Relaxed structures: Fddd Sc2S3(001) on Fm-3m MgO(100)

2 cells of Sc2S3(001) on 9 of MgO(100), with [1-10] along [01-3]; the film is strained by +4.3% and −1.5% in the plane and −0.5% along its normal. The learned potential PET-MAD placed the film on the substrate, for up to three pairs of terminations. DFT then relaxed up to 6 Å on each side of the interface, with the rest of the substrate held and the rest of the film rigid, and the same atoms of each slab alone.

The strained slab of Fddd Sc2S3(001) alone (48 S and 32 Sc atoms), relaxed in r2SCAN+rVV10:
80
Lattice="2.9591 5.9181 0 -11.8363 2.9591 0 0 0 33.6" pbc="T T F"
S -8.448 3.145 6.789
S -4.834 4.228 6.787
S -1.05 4.625 6.788
S 2.564 5.708 6.787
Sc -0.721 2.208 7.037
Sc -5.159 6.646 7.037
Sc -10.338 2.947 8.512
Sc -6.638 3.688 8.524
Sc -2.94 4.427 8.512
Sc 0.761 5.167 8.524
S -2.539 1.85 8.624
S 1.098 2.558 8.626
S -6.977 6.29 8.626
S -3.34 6.998 8.625
S -8.542 3.235 10.355
S -4.735 4.139 10.354
S -1.145 4.714 10.355
S 2.662 5.618 10.355
Sc -0.721 2.206 10.468
Sc -5.16 6.645 10.469
Sc -10.336 2.945 12.233
Sc -2.938 4.425 12.233
S -2.504 1.906 12.285
S 1.062 2.506 12.284
S -6.943 6.345 12.285
S -3.376 6.945 12.284
Sc -4.419 1.467 13.985
Sc -8.858 5.906 13.985
Sc -0.721 2.205 14.118
S -8.571 3.277 14.067
S -4.701 4.093 14.067
S -1.173 4.756 14.067
S 2.696 5.572 14.067
Sc -5.16 6.644 14.118
S -2.649 1.862 15.819
S 1.204 2.552 15.82
S -7.087 6.301 15.819
S -3.235 6.991 15.82
Sc -10.336 2.948 15.913
Sc -2.939 4.428 15.913
Sc -4.418 1.466 17.686
Sc -8.856 5.905 17.686
S -8.568 3.343 17.781
S -4.711 4.03 17.781
S -1.17 4.822 17.781
S 2.687 5.51 17.781
S -2.651 1.796 19.532
S 1.216 2.613 19.534
Sc -6.639 3.683 19.479
Sc 0.759 5.163 19.479
S -7.09 6.235 19.532
S -3.223 7.052 19.534
Sc -10.337 2.946 19.616
Sc -2.94 4.426 19.616
S -8.422 3.386 21.316
S -4.858 3.985 21.314
S -1.025 4.865 21.316
S 2.54 5.465 21.314
Sc -4.416 1.466 21.366
Sc -8.855 5.905 21.366
Sc -6.639 3.685 23.131
Sc 0.759 5.165 23.131
S -2.625 1.755 23.246
S 1.183 2.66 23.245
S -7.064 6.193 23.246
S -3.256 7.098 23.245
S -8.46 3.33 24.975
S -4.82 4.039 24.974
S -1.062 4.81 24.975
S 2.577 5.519 24.974
Sc -4.424 1.466 25.091
Sc -0.721 2.208 25.07
Sc -8.862 5.905 25.091
Sc -5.16 6.646 25.07
Sc -6.64 3.686 26.563
Sc 0.757 5.166 26.563
S -2.529 1.664 26.81
S 1.082 2.746 26.813
S -6.967 6.103 26.81
S -3.357 7.185 26.813
